Relaxed structures: Fm-3m Pt(100) on Fd-3m Fe3O4(100)

9 cells of Pt(100) on 2 of Fe3O4(100), with [01-1] along [001]; the film is strained by −0.2% and −0.2% in the plane and +0.5% along its normal. The learned potential PET-MAD placed the film on the substrate, for up to three pairs of terminations. DFT then relaxed up to 6 Å on each side of the interface, with the rest of the substrate held and the rest of the film rigid, and the same atoms of each slab alone.

The interface (36 Fe, 48 O and 54 Pt atoms), relaxed in r2SCAN+rVV10:
138
Lattice="5.8903 5.8903 0 -5.8903 5.8903 0 0 0 35.84" pbc="T T F"
Fe -1.473 2.945 6.55
Fe 1.473 2.945 6.55
O -2.945 4.362 6.51
O 2.945 4.362 6.51
O -2.945 7.419 6.51
O 2.945 7.419 6.51
Fe -1.473 8.835 6.55
Fe 1.473 8.835 6.55
O 0 1.528 6.589
O 0 4.362 6.589
O 0 7.419 6.589
O 0 10.252 6.589
Fe -2.945 5.89 7.591
Fe 2.945 5.89 7.591
Fe 0 1.473 8.632
O -1.417 2.945 8.593
O 1.417 2.945 8.593
Fe 0 4.418 8.632
Fe 0 7.363 8.632
O -1.417 8.835 8.593
O 1.417 8.835 8.593
Fe 0 10.308 8.632
O -4.473 5.89 8.671
O -1.417 5.89 8.671
O 1.417 5.89 8.671
O 4.473 5.89 8.671
Fe -2.945 2.945 9.673
Fe 2.945 2.945 9.673
O 0 1.417 10.675
O 0 4.473 10.675
Fe -4.418 5.89 10.715
Fe -1.473 5.89 10.715
Fe 1.473 5.89 10.715
Fe 4.418 5.89 10.715
O 0 7.307 10.675
O 0 10.364 10.675
O -2.945 4.473 10.754
O 2.945 4.473 10.754
O -2.945 7.307 10.754
O 2.945 7.307 10.754
Fe 0 2.945 11.756
Fe 0 8.835 11.756
O -4.331 5.878 12.744
O 1.472 5.888 12.747
O 4.418 5.897 12.744
O -1.541 2.95 12.82
O 1.54 2.938 12.821
Fe -2.926 4.394 12.785
Fe 2.947 4.483 12.8
O -1.553 5.913 12.753
Fe 2.938 7.294 12.793
Fe -2.946 7.397 12.793
O -1.539 8.843 12.821
O 1.543 8.829 12.819
Fe -5.854 5.891 13.878
Fe -0.032 5.898 13.887
O -2.94 4.336 14.815
O -0.008 4.316 14.837
O 2.95 4.348 14.8
O -2.949 7.449 14.815
O 2.945 7.434 14.798
O 0.014 10.207 14.845
O 0.014 1.572 14.852
Fe -1.426 2.943 14.903
Fe 1.427 2.954 14.906
O -0.007 7.474 14.851
Fe -1.43 8.834 14.897
Fe 1.442 8.847 14.89
Fe -2.942 5.893 15.916
Fe 2.947 5.896 15.903
O -4.53 5.89 16.831
O -1.35 5.894 16.815
O 1.335 5.89 16.816
O 4.56 5.89 16.816
O -1.383 2.915 16.86
O 1.384 2.982 16.865
O 1.388 8.802 16.856
O -1.381 8.872 16.86
Fe 0.029 1.4 17.263
Fe -0.029 4.504 17.282
Fe -0.023 7.29 17.267
Fe 0.031 10.386 17.263
Fe 2.949 3.455 17.886
Fe 2.946 8.353 17.901
Pt -4.962 5.933 19.505
Pt -0.891 5.933 19.513
Pt 2.961 5.96 19.516
Pt -0.952 2.023 19.607
Pt 1.011 3.972 19.619
Pt 0.985 7.912 19.612
Pt -0.977 9.86 19.61
Pt -2.923 4.088 19.701
Pt -2.923 7.774 19.713
Pt 0.982 1.988 21.613
Pt -0.939 3.99 21.612
Pt 2.965 3.984 21.588
Pt -2.926 5.93 21.643
Pt 1.015 5.941 21.594
Pt 4.915 5.941 21.587
Pt -0.944 7.882 21.617
Pt 2.964 7.9 21.585
Pt 0.977 9.884 21.607
Pt -0.966 2.012 23.577
Pt -2.926 3.963 23.579
Pt 1.008 3.971 23.577
Pt -4.895 5.936 23.589
Pt -0.956 5.936 23.59
Pt 2.966 5.939 23.566
Pt -2.926 7.909 23.581
Pt 1.006 7.904 23.578
Pt -0.968 9.864 23.577
Pt 1.002 2.01 25.53
Pt -0.962 3.973 25.53
Pt 2.965 3.974 25.53
Pt -2.925 5.937 25.53
Pt 1.002 5.937 25.53
Pt 4.929 5.937 25.53
Pt -0.962 7.9 25.53
Pt 2.965 7.9 25.53
Pt 1.002 9.864 25.53
Pt -0.962 2.009 27.497
Pt -2.925 3.973 27.497
Pt 1.002 3.973 27.497
Pt -4.888 5.936 27.497
Pt -0.962 5.936 27.497
Pt 2.965 5.936 27.497
Pt -2.925 7.9 27.497
Pt 1.002 7.9 27.497
Pt -0.962 9.863 27.497
Pt 1.001 2.01 29.416
Pt -0.962 3.973 29.416
Pt 2.965 3.973 29.416
Pt -2.926 5.937 29.416
Pt 1.001 5.937 29.416
Pt 4.928 5.937 29.416
Pt -0.962 7.9 29.416
Pt 2.965 7.9 29.416
Pt 1.001 9.864 29.416

The slab of Fd-3m Fe3O4(100) alone (36 Fe and 48 O atoms), relaxed in r2SCAN+rVV10:
84
Lattice="5.8903 5.8903 0 -5.8903 5.8903 0 0 0 25.6" pbc="T T F"
O 0 1.528 7.132
Fe -1.473 2.945 7.093
Fe 1.473 2.945 7.093
O -2.945 4.362 7.053
O 0 4.362 7.132
O 2.945 4.362 7.053
O -2.945 7.419 7.053
O 0 7.419 7.132
O 2.945 7.419 7.053
Fe -1.473 8.835 7.093
Fe 1.473 8.835 7.093
O 0 10.252 7.132
Fe -2.945 5.89 8.134
Fe 2.945 5.89 8.134
O -1.417 2.945 9.136
O 1.417 2.945 9.136
O -1.417 8.835 9.136
O 1.417 8.835 9.136
Fe 0 1.473 9.175
Fe 0 4.418 9.175
O -4.473 5.89 9.215
O -1.417 5.89 9.215
O 1.417 5.89 9.215
O 4.473 5.89 9.215
Fe 0 7.363 9.175
Fe 0 10.308 9.175
Fe -2.945 2.945 10.216
Fe 2.945 2.945 10.216
O 0 1.417 11.218
O 0 4.473 11.218
O 0 7.307 11.218
O 0 10.364 11.218
O -2.945 4.473 11.297
O 2.945 4.473 11.297
Fe -4.418 5.89 11.258
Fe -1.473 5.89 11.258
Fe 1.473 5.89 11.258
Fe 4.418 5.89 11.258
O -2.945 7.307 11.297
O 2.945 7.307 11.297
Fe 0 2.945 12.299
Fe 0 8.835 12.299
O 1.551 2.939 13.292
O -4.276 5.904 13.31
O -1.455 5.897 13.287
O 1.635 5.88 13.3
O 4.419 5.882 13.293
O 1.538 8.851 13.34
O -1.505 2.942 13.431
Fe -2.902 4.417 13.386
Fe 2.995 4.393 13.415
Fe -2.901 7.369 13.405
Fe 2.978 7.381 13.436
O -1.522 8.825 13.401
Fe 0.076 5.878 14.345
Fe -5.838 5.891 14.353
Fe 1.547 2.935 15.248
Fe 1.728 8.861 15.308
O 0.127 1.518 15.446
O 0.153 4.369 15.437
O 0.184 7.407 15.395
Fe -1.237 8.796 15.448
Fe -1.397 3.01 15.472
O 3.037 4.274 15.531
O -2.833 4.465 15.478
O 0.109 10.271 15.459
O 3.071 7.36 15.581
O -2.821 7.506 15.61
Fe 3.035 5.768 16.699
Fe -2.825 5.91 16.688
Fe 0.121 1.342 17.405
Fe 0.092 7.354 17.372
Fe 0.162 10.497 17.427
O -1.236 2.901 17.509
Fe 0.061 4.501 17.473
O 1.404 8.841 17.5
Fe 3.017 3.077 17.568
O -1.209 5.936 17.6
O -1.092 8.927 17.648
O 1.255 2.979 17.729
O -4.359 5.929 17.722
O 4.595 5.938 17.738
O 1.483 5.986 17.707
Fe 3.017 8.036 17.758

The strained slab of Fm-3m Pt(100) alone (54 Pt atoms), relaxed in r2SCAN+rVV10:
54
Lattice="5.8903 5.8903 0 -5.8903 5.8903 0 0 0 23.04" pbc="T T F"
Pt -0.931 2.114 6.659
Pt -2.895 4.077 6.659
Pt 1.032 4.077 6.659
Pt -4.859 6.04 6.659
Pt -0.931 6.041 6.659
Pt 2.995 6.041 6.659
Pt -2.895 8.004 6.659
Pt 1.032 8.004 6.659
Pt -0.932 9.967 6.659
Pt 1.032 2.114 8.592
Pt -0.931 4.077 8.592
Pt 2.996 4.077 8.593
Pt -2.895 6.041 8.592
Pt 1.032 6.041 8.593
Pt 4.959 6.041 8.593
Pt -0.931 8.004 8.593
Pt 2.996 8.005 8.593
Pt 1.032 9.968 8.593
Pt -0.932 2.114 10.548
Pt -2.895 4.077 10.548
Pt 1.032 4.077 10.548
Pt -4.859 6.041 10.548
Pt -0.932 6.041 10.548
Pt 2.995 6.041 10.548
Pt -2.895 8.004 10.548
Pt 1.032 8.004 10.548
Pt -0.932 9.968 10.548
Pt 1.032 2.114 12.501
Pt -0.932 4.078 12.501
Pt 2.995 4.078 12.501
Pt -2.895 6.041 12.501
Pt 1.032 6.041 12.501
Pt 4.959 6.041 12.501
Pt -0.932 8.005 12.501
Pt 2.995 8.005 12.501
Pt 1.032 9.968 12.501
Pt -0.931 2.113 14.469
Pt -2.895 4.077 14.469
Pt 1.032 4.077 14.469
Pt -4.858 6.04 14.469
Pt -0.932 6.04 14.469
Pt 2.995 6.04 14.469
Pt -2.895 8.004 14.469
Pt 1.032 8.004 14.469
Pt -0.931 9.967 14.469
Pt 1.031 2.114 16.387
Pt -0.932 4.077 16.387
Pt 2.995 4.077 16.387
Pt -2.896 6.041 16.387
Pt 1.031 6.041 16.387
Pt 4.958 6.041 16.387
Pt -0.932 8.004 16.387
Pt 2.995 8.004 16.387
Pt 1.031 9.968 16.387
